Relaxed structures: In0.8125Ga0.1875P/In0.6875Al0.3125As0.4375P0.5625 on In0.625Al0.375As(001)

Each layer is strained to the substrate's lattice, and an alloy is one quasirandom cell.

Bulk In0.6875Al0.3125As0.4375P0.5625, strained in its (001) plane (5 Al, 7 As, 11 In and 9 P atoms), relaxed in r2SCAN+rVV10:
32
Lattice="8.3835 0 0 0 8.3835 0 0 0 11.4602" pbc="T T T"
In 4.143 4.227 0.655
In 0.045 4.274 0.714
In 0.038 8.294 0.711
In 4.149 8.346 0.652
P 2.104 4.205 2.16
As 6.278 4.311 2.21
As 6.266 8.258 2.238
P 2.113 8.366 2.184
In 2.082 2.113 3.59
In 2.128 6.264 3.634
In 6.31 2.107 3.665
Al 6.251 6.266 3.699
P 4.274 6.174 5.037
As 8.306 6.281 5.112
As 0.041 2.101 5.236
As 4.162 2.202 5.156
Al 0.011 4.232 6.523
Al 4.187 4.277 6.484
Al 0.058 8.344 6.499
In 4.143 8.3 6.453
P 6.278 4.216 7.721
P 2.108 4.325 7.784
As 6.378 8.378 7.813
P 2.009 8.259 7.877
In 2.118 2.121 9.18
In 6.252 2.166 9.243
Al 2.082 6.269 9.226
In 6.301 6.234 9.286
P 0.123 6.268 10.61
P 4.069 6.282 10.583
As 0.006 2.106 10.734
P 4.173 2.101 10.698

A superlattice of the two layers (6 Al, 12 As, 5 Ga, 37 In and 36 P atoms), relaxed in r2SCAN:
96
Lattice="8.3835 0 0 0 8.3835 0 0 0 34.1748" pbc="T T T"
Ga 4.234 4.28 0.749
In 8.35 4.244 0.759
In 4.234 8.308 0.756
In 8.337 8.327 0.832
P 2.206 4.231 2.03
P 6.186 4.308 2.163
P 2.123 8.36 2.169
P 6.252 8.265 2.307
In 2.151 2.145 3.512
In 6.243 2.136 3.56
In 2.133 6.25 3.578
Ga 6.243 6.242 3.593
P 0.016 2.105 4.91
P 8.283 6.271 4.867
P 4.185 2.201 5.047
P 4.286 6.186 4.99
Ga 4.213 4.205 6.349
In 8.375 4.199 6.34
In 8.37 8.37 6.344
In 4.207 8.373 6.359
P 2.205 4.203 7.666
P 6.189 4.187 7.689
P 6.281 0.005 7.815
P 2.106 8.38 7.791
In 2.143 2.143 9.197
In 6.251 2.141 9.201
In 2.14 6.247 9.187
In 6.248 6.244 9.19
P 8.379 2.121 10.594
P 0.003 6.262 10.566
P 4.209 2.207 10.726
P 4.193 6.184 10.7
In 4.209 8.374 12.044
In 8.363 8.367 11.997
Ga 4.211 4.212 12.06
In 8.369 4.207 12.051
P 2.084 0.013 13.422
P 2.2 4.182 13.363
P 6.19 4.286 13.441
P 6.296 8.288 13.498
In 6.27 2.106 14.832
In 2.118 6.275 14.807
Ga 6.262 6.278 14.804
In 2.114 2.11 14.855
P 8.279 6.275 16.116
P 4.295 6.293 16.174
P 4.205 2.086 16.307
P 8.371 2.096 16.27
In 8.364 4.238 17.642
In 4.213 4.228 17.678
In 4.203 8.341 17.7
In 8.368 8.326 17.658
P 2.081 4.219 19.058
P 2.085 8.349 19.113
As 6.306 4.287 19.25
As 6.293 8.275 19.283
In 2.07 2.119 20.501
In 2.103 6.255 20.574
In 6.316 2.103 20.702
Al 6.263 6.263 20.695
P 4.254 6.17 21.983
As 4.126 2.203 22.11
As 8.315 6.278 22.087
As 0.072 2.101 22.208
Al 4.174 4.277 23.434
In 4.129 8.297 23.398
Al 0.017 4.23 23.482
Al 0.067 8.343 23.456
P 6.276 4.214 24.656
P 2.103 4.326 24.735
As 6.375 8.378 24.748
P 2.005 8.256 24.83
In 2.104 2.121 26.118
In 6.255 2.167 26.176
In 6.304 6.233 26.221
Al 2.073 6.267 26.164
P 4.062 6.277 27.494
P 4.166 2.104 27.608
P 0.126 6.263 27.555
As 0.003 2.108 27.681
In 4.123 4.226 29.02
In 4.137 8.346 28.999
In 0.059 4.273 29.128
In 0.044 8.291 29.112
P 2.125 4.195 30.576
As 6.25 4.322 30.56
As 6.234 8.245 30.58
P 2.136 8.374 30.566
In 2.13 2.097 32.014
In 6.265 2.104 31.967
In 2.177 6.28 32.019
Al 6.205 6.268 32.048
As 8.288 6.307 33.351
As 8.366 2.073 33.499
P 4.291 6.194 33.475
As 4.224 2.193 33.588
